Relaxed crystal structures

V5O9 (C2/m), relaxed in r2SCAN:
{"group": "C2/m", "cell": {"a": 10.035, "b": 3.769, "c": 9.257, "beta": 118.23}, "sites": [["V", "2a", 0, 0, 0], ["V", "4i", 0.6597, 0, 0.86], ["V", "4i", 0.6644, 0, 0.5425], ["O", "2b", 0, 0.5, 0], ["O", "4i", 0.1486, 0, 0.9077], ["O", "4i", 0.7984, 0, 0.789], ["O", "4i", 0.513, 0, 0.64], ["O", "4i", 0.1993, 0, 0.5417]]}

V5O9 (C2/m), relaxed in r2SCAN:
{"group": "C2/m", "cell": {"a": 14.99, "b": 8.999, "c": 5.713, "beta": 127.46}, "sites": [["V", "2a", 0, 0, 0], ["V", "4g", 0, 0.3362, 0], ["V", "8j", 0.1858, 0.1631, 0.0697], ["V", "4i", 0.669, 0, 0.0339], ["V", "2c", 0, 0, 0.5], ["O", "4i", 0.1716, 0, 0.2549], ["O", "8j", 0.1571, 0.3217, 0.2286], ["O", "4i", 0.4906, 0, 0.1985], ["O", "8j", 0.4854, 0.3468, 0.2157], ["O", "4i", 0.8341, 0, 0.2111], ["O", "8j", 0.8254, 0.3357, 0.1934]]}

V5O9 (C2/c), relaxed in r2SCAN:
{"group": "C2/c", "cell": {"a": 23.421, "b": 4.819, "c": 5.22, "beta": 95.26}, "sites": [["V", "4c", 0.25, 0.25, 0], ["V", "8f", 0.348, 0.2453, 0.729], ["V", "8f", 0.4275, 0.7455, 0.6855], ["O", "8f", 0.2791, 0.5692, 0.1999], ["O", "8f", 0.3266, 0.0795, 0.0463], ["O", "8f", 0.3872, 0.5558, 0.9598], ["O", "8f", 0.4238, 0.0863, 0.8498], ["O", "4e", 0, 0.839, 0.25]]}

V5O9 (C2/c), relaxed in r2SCAN:
{"group": "C2/c", "cell": {"a": 10.106, "b": 4.932, "c": 12.122, "beta": 93.14}, "sites": [["V", "4a", 0, 0, 0], ["V", "8f", 0.0588, 0.5071, 0.1178], ["V", "8f", 0.1371, 0.0121, 0.2312], ["O", "4e", 0, 0.6872, 0.25], ["O", "8f", 0.0361, 0.8389, 0.8528], ["O", "8f", 0.0851, 0.3262, 0.9772], ["O", "8f", 0.1463, 0.8384, 0.0917], ["O", "8f", 0.215, 0.352, 0.2013]]}

V5O9 (P-1), relaxed in r2SCAN:
{"group": "P-1", "cell": {"a": 5.122, "b": 6.186, "c": 9.872, "alpha": 84.31, "beta": 83.25, "gamma": 77.5}, "sites": [["V", "2i", 0.282, 0.6845, 0.0613], ["V", "2i", 0.4557, 0.2196, 0.1828], ["V", "2i", 0.0119, 0.0213, 0.2626], ["V", "2i", 0.5769, 0.7611, 0.3093], ["V", "2i", 0.1341, 0.5394, 0.3787], ["O", "2i", 0.3364, 0.3782, 0.0245], ["O", "2i", 0.83, 0.1732, 0.0935], ["O", "2i", 0.3642, 0.9344, 0.1505], ["O", "2i", 0.9659, 0.721, 0.2081], ["O", "2i", 0.4639, 0.5089, 0.2464], ["O", "2i", 0.1093, 0.2652, 0.3036], ["O", "2i", 0.6448, 0.0414, 0.3315], ["O", "2i", 0.2124, 0.8183, 0.3976], ["O", "2i", 0.7676, 0.5999, 0.4522]]}

V5O9 (P-1), relaxed in r2SCAN:
{"group": "P-1", "cell": {"a": 4.858, "b": 6.678, "c": 9.799, "alpha": 82.37, "beta": 79.37, "gamma": 74.27}, "sites": [["V", "2i", 0.9343, 0.2603, 0.1718], ["V", "2i", 0.8366, 0.6983, 0.575], ["V", "2i", 0.7062, 0.1377, 0.9538], ["V", "2i", 0.595, 0.562, 0.345], ["V", "2i", 0.4699, 0.0025, 0.7308], ["O", "2i", 0.4439, 0.7142, 0.6888], ["O", "2i", 0.3398, 0.1352, 0.0895], ["O", "2i", 0.2287, 0.5723, 0.4803], ["O", "2i", 0.1231, 0.0123, 0.8683], ["O", "2i", 0.9965, 0.4681, 0.2655], ["O", "2i", 0.8766, 0.9163, 0.6476], ["O", "2i", 0.7918, 0.3598, 0.0249], ["O", "2i", 0.6732, 0.8138, 0.4102], ["O", "2i", 0.5446, 0.2607, 0.7966]]}

V5O9 (P-1), relaxed in r2SCAN:
{"group": "P-1", "cell": {"a": 4.977, "b": 6.313, "c": 5.015, "alpha": 84.92, "beta": 84.34, "gamma": 75.17}, "sites": [["V", "1a", 0, 0, 0], ["V", "2i", 0.5406, 0.7844, 0.1538], ["V", "2i", 0.1473, 0.5229, 0.2489], ["O", "1e", 0.5, 0.5, 0], ["O", "2i", 0.0753, 0.2891, 0.0576], ["O", "2i", 0.6291, 0.0521, 0.1728], ["O", "2i", 0.1962, 0.8146, 0.3093], ["O", "2i", 0.7556, 0.6161, 0.4335]]}

V5O9 (P-1), relaxed in r2SCANh:
{"group": "P-1", "cell": {"a": 5.192, "b": 6.135, "c": 9.988, "alpha": 84.67, "beta": 85.65, "gamma": 78.68}, "sites": [["V", "2i", 0.2924, 0.6824, 0.0561], ["V", "2i", 0.4748, 0.2156, 0.1855], ["V", "2i", 0.0287, 0.0017, 0.2555], ["V", "2i", 0.5813, 0.7491, 0.3101], ["V", "2i", 0.1268, 0.5285, 0.367], ["O", "2i", 0.3482, 0.3708, 0.0246], ["O", "2i", 0.8386, 0.1788, 0.0874], ["O", "2i", 0.3721, 0.9278, 0.1522], ["O", "2i", 0.9877, 0.7066, 0.2024], ["O", "2i", 0.4921, 0.5061, 0.2424], ["O", "2i", 0.1416, 0.2639, 0.3021], ["O", "2i", 0.6691, 0.0181, 0.327], ["O", "2i", 0.2442, 0.7928, 0.3955], ["O", "2i", 0.7874, 0.5915, 0.4463]]}
